Relaxed surfaces of InGa4Sb5 (Imm2)

Miller indices refer to the conventional cell with roughly a = 22.0 Å, b = 4.4 Å, c = 6.2 Å. A slab's termination, or an adsorbate's site, needn't be the most stable one. Unless it was free, the lattice is the bulk crystal's, which may come from another functional.

A (010) slab (20 Ga, 5 In and 25 Sb atoms), relaxed in r2SCAN:
50
Lattice="6.2192 0 0 0 21.9772 0 0 0 23.1237" pbc="T T F"
Sb 1.451 10.989 6.757
Sb 1.714 2.369 6.925
Sb 1.714 19.608 6.925
Sb 1.678 6.625 6.972
Sb 1.678 15.353 6.972
In 0.354 0 7.606
Ga 0.352 4.474 7.71
Ga 0.335 8.785 7.673
Ga 0.335 13.193 7.673
Ga 0.352 17.503 7.71
In 2.92 10.989 9.21
Sb 4.364 0 9.313
Ga 2.951 2.266 9.297
Ga 2.979 6.551 9.317
Ga 2.979 15.426 9.317
Ga 2.951 19.711 9.297
Sb 4.562 4.399 9.403
Sb 4.565 8.693 9.384
Sb 4.565 13.284 9.384
Sb 4.562 17.578 9.403
In 6.08 0 11.562
Sb 1.508 2.313 11.562
Ga 6.14 4.457 11.562
Sb 1.492 6.621 11.562
Ga 6.097 8.762 11.562
Sb 1.325 10.989 11.562
Ga 6.097 13.215 11.562
Sb 1.492 15.356 11.562
Ga 6.14 17.52 11.562
Sb 1.508 19.664 11.562
Sb 4.562 4.399 13.72
Sb 4.565 8.693 13.74
Sb 4.565 13.284 13.74
Sb 4.562 17.578 13.72
Sb 4.364 0 13.811
Ga 2.951 2.266 13.826
Ga 2.979 6.551 13.806
Ga 2.979 15.426 13.806
Ga 2.951 19.711 13.826
In 2.92 10.989 13.914
Ga 0.352 4.474 15.413
Ga 0.352 17.503 15.413
In 0.354 0 15.517
Ga 0.335 8.785 15.45
Ga 0.335 13.193 15.45
Sb 1.714 2.369 16.199
Sb 1.678 6.625 16.151
Sb 1.678 15.353 16.151
Sb 1.714 19.608 16.199
Sb 1.451 10.989 16.367

A (100) slab (4 Ga, 1 In and 5 Sb atoms), relaxed in r2SCAN with the first 2 atoms held:
10
Lattice="4.3918 0 0 0 6.2192 0 0 0 23.2608" pbc="T T F"
Sb 2.196 4.716 11.438
Ga 0 0.005 11.501
Sb 2.196 4.538 6.947
Ga 0 5.806 7.713
Ga 2.196 3.167 9.25
Sb 0 1.635 9.366
Sb 0 1.445 13.728
In 2.196 3.187 13.851
Ga 0 5.753 15.529
Sb 2.196 4.543 16.366

A (512) slab (20 Ga, 5 In and 25 Sb atoms), relaxed in r2SCAN with the first 10 atoms held:
50
Lattice="10.7625 0 0 3.5796 12.6887 0 0 0 23.3454" pbc="T T F"
Sb 7.974 11.485 11.566
Ga 3.592 1.323 11.715
Sb 8.099 3.786 11.712
Ga 10.773 3.85 11.721
Sb 4.51 6.326 11.713
Ga 7.184 6.286 11.662
Sb 11.686 8.75 11.651
Ga 3.587 8.823 11.65
In 10.763 11.416 11.685
Sb 0.928 1.359 11.78
Sb 0.738 1.273 6.803
Sb 7.992 11.093 7.003
Sb 7.952 3.71 7.12
Sb 4.378 6.148 7.119
Sb 11.565 8.689 7.118
In 3.376 0.937 7.677
Ga 10.502 3.493 7.787
Ga 3.328 8.45 7.836
Ga 10.495 11.005 7.807
Ga 6.907 6.004 7.871
In 0.089 0.107 9.339
Sb 8.032 0.1 9.368
Ga 10.782 7.574 9.422
Ga 7.202 10.138 9.379
Ga 7.19 2.631 9.454
Ga 3.609 5.133 9.479
Sb 11.688 5.07 9.53
Sb 8.11 7.627 9.543
Sb 4.536 10.088 9.478
Sb 4.525 2.637 9.588
Sb 8.127 7.539 13.822
Sb 4.375 10.216 13.802
Sb 4.554 2.571 13.865
Ga 3.652 5.085 13.946
Sb 11.73 5.109 13.88
Ga 10.796 7.612 13.927
Ga 0.038 0.078 13.968
Sb 8.131 0.1 13.966
Ga 7.227 2.608 13.974
In 7.185 10.215 13.979
Ga 10.56 3.433 15.531
Ga 6.989 5.921 15.541
Ga 3.377 0.965 15.572
Ga 10.483 11.122 15.588
In 3.244 8.458 15.654
Sb 0.848 1.135 16.295
Sb 8.044 3.639 16.311
Sb 4.468 6.016 16.323
Sb 11.297 8.722 16.318
Sb 8.014 11.414 16.438

A (110) slab (24 Ga, 6 In and 30 Sb atoms), relaxed in r2SCAN:
60
Lattice="6.2192 0 0 0 22.4117 0 0 0 27.2601" pbc="T T F"
Sb 3.736 22.195 7.38
Sb 4.622 4.5 7.848
Sb 2.033 15.934 7.793
Ga 3.239 2.246 8.31
Sb 4.602 8.973 8.407
Ga 1.13 13.459 8.426
Ga 3.363 6.643 8.856
Ga 0.687 17.922 8.851
Sb 1.779 20.465 8.917
In 2.942 11.333 9.043
In 5.85 22.32 9.343
Sb 4.909 13.411 9.661
Sb 1.235 2.174 9.985
Ga 3.411 15.607 10.066
Ga 5.951 4.354 10.179
Sb 1.324 6.471 10.547
Sb 4.865 17.8 10.645
Ga 5.945 8.644 10.729
Ga 3.128 19.843 11.158
Sb 1.333 10.738 11.301
Sb 4.453 22.015 11.738
Ga 0.091 12.995 11.878
Ga 2.885 1.74 12.081
Sb 1.772 15.097 12.242
Sb 4.436 3.889 12.343
Ga 2.839 6.001 12.739
Ga 0.119 17.134 12.796
Sb 4.573 8.033 12.964
Sb 1.634 19.244 13.263
In 3.127 10.374 13.416
In 0.017 21.522 13.844
Sb 4.744 12.652 13.997
Sb 1.463 1.452 14.296
Ga 5.949 3.484 14.521
Ga 3.228 14.762 14.464
Sb 1.326 5.595 14.918
Sb 4.881 16.799 15.018
Ga 5.995 7.745 15.179
Ga 3.201 18.901 15.382
Sb 1.343 9.881 15.522
Sb 4.442 21.158 15.959
Ga 0.018 12.053 16.102
Ga 2.836 0.841 16.531
Sb 1.755 14.096 16.615
Sb 4.434 3.014 16.713
Ga 2.842 5.13 17.081
Ga 0.302 16.289 17.194
Sb 4.344 7.31 17.275
Sb 1.799 18.485 17.599
In 2.741 9.576 17.917
In 6.052 20.563 18.217
Sb 4.889 11.432 18.343
Ga 0.253 2.842 18.405
Ga 3.796 13.974 18.409
Ga 4.24 18.437 18.834
Sb 1.493 0.512 18.853
Ga 0.129 7.238 18.95
Sb 1.512 4.985 19.412
Sb 5.142 15.962 19.467
Sb 0.626 9.701 19.88
